Relaxed structures from a DFT study of As on N's site at the prismatic stacking fault on (11-20) in AlN (P63mc)

They can include metastable forms and reference structures, such as a clean host or a free molecule. Learned potentials proposed many of the starting structures, and made any amorphous part.

A guest at one site (Al120AsN119), relaxed in r2SCAN:
240
Lattice="9.9579 0 0 0 10.7633 0 -2.4895 0 23.4933" pbc="T T T"
Al 0.08 0.893 0.718
As 3.128 0.898 0.718
Al 5.4 0.894 0.718
N 8.08 0.896 0.718
N 0.604 4.474 0.718
Al 2.506 4.457 0.718
N 5.562 4.466 0.718
Al 7.463 4.489 0.718
Al 0.009 6.27 0.718
N 3.081 6.256 0.718
Al 4.982 6.264 0.718
N 8.064 6.281 0.718
Al 2.384 9.558 0.718
N 0.513 9.788 0.718
N 5.693 9.8 0.718
Al 7.571 9.816 0.718
N 0.512 1.824 2.34
N 5.693 1.818 2.329
Al 7.57 1.815 2.316
Al -0.01 3.628 2.289
Al 4.997 3.576 2.29
N 8.071 3.627 2.28
N 3.086 3.659 2.345
N 0.599 7.147 2.286
Al 2.501 7.107 2.307
N 5.574 7.155 2.277
Al 7.469 7.162 2.281
Al -0.009 8.935 2.31
N 3.087 8.879 2.312
N 8.071 8.947 2.309
Al 4.996 8.959 2.263
Al 2.381 1.94 2.544
Al 4.997 0.909 3.834
N 5.576 4.485 3.846
Al 7.469 4.491 3.844
Al -0.001 6.278 3.849
Al 4.991 6.278 3.843
N 8.061 6.281 3.843
N 0.605 9.862 3.835
Al 2.507 9.868 3.83
N 5.561 9.866 3.826
Al 7.463 9.861 3.841
Al -0.011 0.881 3.88
N 3.087 0.912 3.935
N 8.071 0.881 3.87
N 0.598 4.491 3.855
Al 2.498 4.525 3.891
N 3.095 6.285 3.877
N 0.599 1.795 5.417
N 5.575 1.794 5.405
Al 7.469 1.797 5.404
Al 0.004 3.587 5.401
N 3.085 3.595 5.422
Al 4.988 3.588 5.399
N 8.064 3.59 5.394
N 0.595 7.179 5.397
Al 2.496 7.196 5.407
N 5.576 7.181 5.394
Al 7.474 7.183 5.393
Al 0.008 8.971 5.395
N 3.084 8.983 5.401
Al 4.981 8.973 5.388
N 8.064 8.975 5.395
Al 2.499 1.801 5.468
N 5.576 4.484 6.948
Al 7.473 4.499 6.942
Al 0.003 6.274 6.944
Al 4.984 6.275 6.942
N 8.064 6.29 6.944
N 0.596 9.864 6.947
Al 2.495 9.882 6.95
N 5.575 9.862 6.942
Al 7.472 9.88 6.942
Al 0 0.89 6.958
N 3.091 0.904 6.991
Al 4.986 0.89 6.951
N 8.063 0.907 6.954
N 0.595 4.484 6.95
Al 2.493 4.507 6.96
N 3.085 6.295 6.954
N 0.604 1.793 8.502
Al 2.495 1.825 8.524
N 5.585 1.793 8.499
Al 7.474 1.822 8.503
Al 0.004 3.572 8.502
N 3.094 3.603 8.503
Al 4.986 3.572 8.501
N 8.072 3.601 8.493
N 0.604 7.173 8.492
Al 2.495 7.205 8.504
N 5.584 7.173 8.492
Al 7.474 7.202 8.497
Al 0.005 8.952 8.499
N 3.094 8.982 8.497
Al 4.985 8.952 8.497
N 8.073 8.981 8.492
Al 0.011 0.897 10.018
Al 4.993 0.899 10.018
N 3.099 0.966 10.03
N 8.075 0.963 10.017
N 0.607 4.43 10.016
N 5.587 4.43 10.017
Al 2.502 4.498 10.021
Al 7.481 4.495 10.014
Al 0.012 6.282 10.014
N 3.097 6.349 10.02
Al 4.992 6.282 10.015
N 8.075 6.348 10.015
N 0.608 9.808 10.015
N 5.586 9.808 10.015
Al 2.503 9.875 10.018
Al 7.481 9.873 10.014
Al 2.502 0.896 11.822
Al 7.481 0.896 11.815
N 0.608 0.962 11.814
N 5.587 0.962 11.817
N 3.097 4.43 11.818
N 8.075 4.429 11.813
Al 0.012 4.496 11.814
Al 4.992 4.495 11.816
N 0.607 6.348 11.814
Al 2.502 6.283 11.819
N 5.586 6.348 11.815
Al 7.481 6.282 11.815
N 3.097 9.806 11.818
N 8.076 9.807 11.814
Al 0.013 9.872 11.815
Al 4.992 9.873 11.816
Al 0.005 1.822 13.324
N 3.095 1.792 13.338
Al 4.985 1.821 13.33
N 8.072 1.792 13.334
N 0.604 3.601 13.333
Al 2.496 3.571 13.331
N 5.583 3.601 13.337
Al 7.474 3.571 13.329
Al 0.005 7.203 13.33
N 3.094 7.173 13.341
Al 4.985 7.203 13.333
N 8.073 7.173 13.337
N 0.604 8.981 13.336
Al 2.495 8.951 13.334
N 5.583 8.982 13.339
Al 7.474 8.951 13.331
N 0.597 0.907 14.869
Al 2.494 0.891 14.884
N 5.575 0.908 14.88
Al 7.471 0.891 14.88
Al 0.004 4.502 14.879
N 3.086 4.484 14.883
Al 4.983 4.5 14.886
N 8.064 4.484 14.88
N 0.596 6.291 14.88
Al 2.494 6.273 14.888
N 5.575 6.29 14.884
Al 7.472 6.273 14.885
Al 0.005 9.882 14.883
N 3.086 9.864 14.886
Al 4.983 9.881 14.887
N 8.065 9.864 14.882
Al 0.005 1.803 16.408
N 3.087 1.798 16.427
Al 4.984 1.802 16.428
N 8.064 1.798 16.422
N 0.596 3.595 16.421
Al 2.496 3.59 16.431
N 5.575 3.594 16.432
Al 7.473 3.591 16.429
Al 0.006 7.184 16.428
N 3.086 7.179 16.433
Al 4.985 7.182 16.435
N 8.064 7.179 16.431
N 0.596 8.974 16.427
Al 2.496 8.971 16.436
N 5.575 8.974 16.432
Al 7.474 8.971 16.432
N 0.601 0.896 17.939
Al 2.498 0.898 17.976
N 5.574 0.899 17.975
Al 7.47 0.898 17.968
N -1.895 4.49 17.978
Al 0.005 4.497 17.966
N 3.086 4.49 17.982
Al 4.985 4.489 17.984
N 0.596 6.287 17.976
Al 2.496 6.284 17.985
N 5.575 6.282 17.985
Al 7.473 6.282 17.982
N -1.894 9.871 17.982
Al 0.007 9.872 17.977
N 3.086 9.869 17.988
Al 4.984 9.87 17.984
N -1.891 1.797 19.513
Al 0.009 1.798 19.461
N 3.086 1.796 19.526
Al 4.98 1.795 19.525
N 0.595 3.591 19.508
Al 2.498 3.589 19.53
N 5.575 3.587 19.536
Al 7.472 3.588 19.527
N -1.894 7.181 19.533
Al 0.006 7.193 19.522
N 3.087 7.183 19.537
Al 4.984 7.18 19.535
N 0.595 8.98 19.529
Al 2.491 8.975 19.541
N 5.575 8.972 19.535
Al 7.476 8.973 19.534
N 0.598 0.911 20.994
Al 7.458 0.882 21.049
Al 0.008 4.523 21.038
Al 2.507 0.909 21.095
N 5.581 0.88 21.059
N -1.891 4.492 21.073
N 3.087 4.486 21.083
Al 4.979 4.49 21.085
N 0.605 6.284 21.052
Al 2.501 6.278 21.086
N 5.572 6.28 21.086
Al 7.468 6.278 21.079
N -1.884 9.862 21.093
Al 0.018 9.867 21.098
N 3.072 9.866 21.104
Al 4.973 9.86 21.088
Al -0.108 1.939 22.384
N -1.978 1.824 22.589
N 3.204 1.819 22.6
Al 5.081 1.814 22.612
Al 2.507 3.576 22.639
N 5.581 3.626 22.649
Al 7.458 3.628 22.64
N 0.597 3.658 22.584
N -1.891 7.147 22.643
Al 0.011 7.107 22.622
Al 4.98 7.161 22.647
N 0.597 8.878 22.618
N 5.582 8.946 22.62
Al 7.459 8.935 22.619
N 3.084 7.155 22.652
Al 2.507 8.959 22.666

A guest at one site (Al120AsN119), relaxed in r2SCAN:
240
Lattice="9.9579 0 0 0 10.7633 0 -2.4895 0 23.4933" pbc="T T T"
Al 4.997 0.886 0.711
Al -0.01 6.319 0.737
Al 4.998 6.267 0.738
N 8.072 6.318 0.728
N 0.6 9.838 0.733
N 5.575 9.846 0.725
Al 7.47 9.853 0.729
N 3.088 0.806 0.759
Al -0.008 0.863 0.758
N 8.072 0.874 0.756
N 0.512 4.515 0.787
N 5.694 4.51 0.777
Al 7.571 4.505 0.764
N 3.087 6.349 0.792
Al 2.501 9.798 0.755
Al 2.382 4.63 0.992
N 0.606 1.79 2.283
Al 2.508 1.795 2.278
N 5.562 1.794 2.273
Al 7.464 1.788 2.288
Al -0.01 3.573 2.327
Al 4.998 3.6 2.282
N 8.071 3.571 2.318
N 0.599 7.183 2.303
Al 2.499 7.215 2.339
N 5.577 7.177 2.294
Al 7.47 7.181 2.292
Al 0 8.969 2.297
N 3.096 8.975 2.325
Al 4.992 8.969 2.291
N 8.062 8.971 2.291
N 3.088 3.602 2.383
Al 0.009 0.9 3.843
N 3.085 0.909 3.847
Al 4.982 0.902 3.836
N 8.065 0.901 3.842
Al 0.005 6.279 3.849
Al 4.988 6.28 3.847
N 8.065 6.279 3.84
N 0.596 9.872 3.843
N 5.577 9.873 3.84
Al 7.474 9.873 3.841
N 0.6 4.487 3.863
Al 2.499 4.49 3.916
N 5.576 4.487 3.851
Al 7.47 4.487 3.852
N 3.086 6.283 3.868
Al 2.497 9.885 3.855
N 0.597 1.797 5.395
Al 2.497 1.802 5.4
N 5.576 1.795 5.391
Al 7.475 1.799 5.392
Al 0.003 3.588 5.408
N 3.092 3.589 5.439
Al 4.989 3.588 5.401
N 8.064 3.593 5.403
N 0.596 7.18 5.399
Al 2.495 7.19 5.41
N 5.577 7.18 5.397
Al 7.475 7.182 5.392
Al 0.006 8.972 5.394
N 3.086 8.981 5.402
Al 4.987 8.974 5.392
N 8.065 8.975 5.393
Al 0.005 0.891 6.942
N 3.087 0.908 6.949
Al 4.984 0.891 6.939
N 8.065 0.908 6.943
N 5.578 4.484 6.95
Al 7.473 4.501 6.946
Al 0.004 6.275 6.944
Al 4.985 6.274 6.943
N 8.065 6.291 6.943
N 0.597 9.865 6.944
Al 2.494 9.884 6.947
N 5.576 9.865 6.943
Al 7.473 9.881 6.939
N 0.596 4.485 6.953
Al 2.494 4.502 6.966
N 3.087 6.292 6.955
N 0.605 1.792 8.49
Al 2.497 1.821 8.5
N 5.584 1.791 8.489
Al 7.475 1.821 8.495
Al 0.005 3.57 8.5
N 3.096 3.599 8.505
Al 4.986 3.571 8.5
N 8.073 3.6 8.492
N 0.605 7.175 8.49
Al 2.496 7.206 8.503
N 5.584 7.175 8.491
Al 7.475 7.204 8.495
Al 0.006 8.953 8.495
N 3.095 8.984 8.493
Al 4.986 8.953 8.496
N 8.073 8.983 8.488
Al 0.014 0.898 10.011
Al 4.993 0.898 10.012
N 3.098 0.964 10.015
N 8.077 0.964 10.012
N 0.608 4.43 10.012
N 5.588 4.429 10.014
Al 2.503 4.495 10.019
Al 7.481 4.495 10.011
Al 0.013 6.283 10.01
N 3.098 6.349 10.016
Al 4.993 6.282 10.013
N 8.076 6.348 10.011
N 0.608 9.809 10.011
N 5.587 9.809 10.013
Al 2.503 9.876 10.014
Al 7.482 9.875 10.011
Al 2.503 0.898 11.814
Al 7.482 0.898 11.812
N 0.608 0.964 11.81
N 5.587 0.965 11.812
N 3.099 4.43 11.814
N 8.076 4.429 11.809
Al 0.012 4.495 11.806
Al 4.993 4.495 11.812
N 0.608 6.348 11.808
Al 2.503 6.283 11.815
N 5.587 6.348 11.812
Al 7.482 6.282 11.811
N 3.098 9.809 11.813
N 8.076 9.809 11.811
Al 0.013 9.875 11.811
Al 4.993 9.875 11.813
Al 0.007 1.821 13.325
N 3.095 1.791 13.336
Al 4.985 1.821 13.328
N 8.074 1.791 13.333
N 0.606 3.599 13.32
Al 2.497 3.571 13.326
N 5.584 3.6 13.331
Al 7.474 3.57 13.322
Al 0.006 7.206 13.322
N 3.095 7.175 13.335
Al 4.986 7.204 13.329
N 8.073 7.175 13.332
N 0.605 8.984 13.331
Al 2.497 8.954 13.33
N 5.584 8.983 13.335
Al 7.474 8.953 13.327
N 0.597 0.908 14.876
Al 2.495 0.891 14.885
N 5.576 0.908 14.881
Al 7.473 0.891 14.882
Al 0.004 4.502 14.858
N 3.088 4.484 14.876
Al 4.984 4.501 14.878
N 8.065 4.485 14.87
N 0.597 6.292 14.87
Al 2.496 6.274 14.882
N 5.576 6.291 14.88
Al 7.472 6.275 14.879
Al 0.005 9.884 14.878
N 3.087 9.865 14.882
Al 4.984 9.881 14.885
N 8.065 9.865 14.879
Al 0.008 1.802 16.424
N 3.087 1.795 16.434
Al 4.985 1.799 16.431
N 8.065 1.797 16.428
N 0.602 3.589 16.385
Al 2.5 3.588 16.423
N 5.574 3.593 16.421
Al 7.471 3.588 16.416
Al 0.006 7.19 16.414
N 3.087 7.18 16.428
Al 4.986 7.182 16.432
N 8.064 7.18 16.425
N 0.597 8.981 16.422
Al 2.497 8.974 16.433
N 5.576 8.975 16.431
Al 7.474 8.972 16.429
Al 0.01 4.49 17.909
N 0.596 0.909 17.977
Al 2.492 0.902 17.989
N 5.576 0.901 17.982
Al 7.477 0.9 17.981
N -1.89 4.487 17.961
N 3.086 4.487 17.974
Al 4.98 4.487 17.972
N 0.596 6.283 17.956
Al 2.499 6.28 17.978
N 5.575 6.279 17.984
Al 7.473 6.279 17.975
N -1.893 9.872 17.981
Al 0.007 9.885 17.97
N 3.088 9.873 17.984
Al 4.985 9.873 17.983
N 0.599 3.602 19.441
N -1.883 1.79 19.54
Al 0.018 1.795 19.546
Al 4.974 1.788 19.536
Al 2.508 3.6 19.543
N 5.582 3.571 19.506
Al 7.459 3.573 19.497
N -1.89 7.183 19.521
Al 0.009 7.215 19.485
N 3.087 7.177 19.53
Al 4.98 7.181 19.532
N 0.606 8.975 19.499
Al 2.502 8.969 19.534
N 5.573 8.971 19.533
Al 7.469 8.969 19.527
N 3.073 1.794 19.551
Al -0.107 4.63 20.832
N -1.977 4.515 21.036
N 3.205 4.51 21.048
N 0.598 6.349 21.032
N 0.598 0.806 21.065
Al 2.507 0.886 21.114
N 5.583 0.874 21.068
Al 7.46 0.863 21.066
Al 5.082 4.505 21.06
Al 2.508 6.267 21.086
N 5.582 6.318 21.096
Al 7.459 6.319 21.087
N -1.89 9.838 21.091
Al 0.012 9.798 21.069
N 3.085 9.846 21.1
Al 4.98 9.853 21.095
Al -0.105 1.486 22.659
N -1.976 1.716 22.659
N 3.204 1.728 22.659
Al 5.082 1.744 22.659
As 0.64 3.589 22.659
Al 2.911 3.585 22.659
N 5.592 3.587 22.659
Al 7.549 3.585 22.659
Al 0.017 7.148 22.659
N -1.884 7.165 22.659
N 3.073 7.157 22.659
Al 4.975 7.18 22.659
N 0.592 8.948 22.659
Al 2.493 8.956 22.659
N 5.576 8.972 22.659
Al 7.478 8.961 22.659
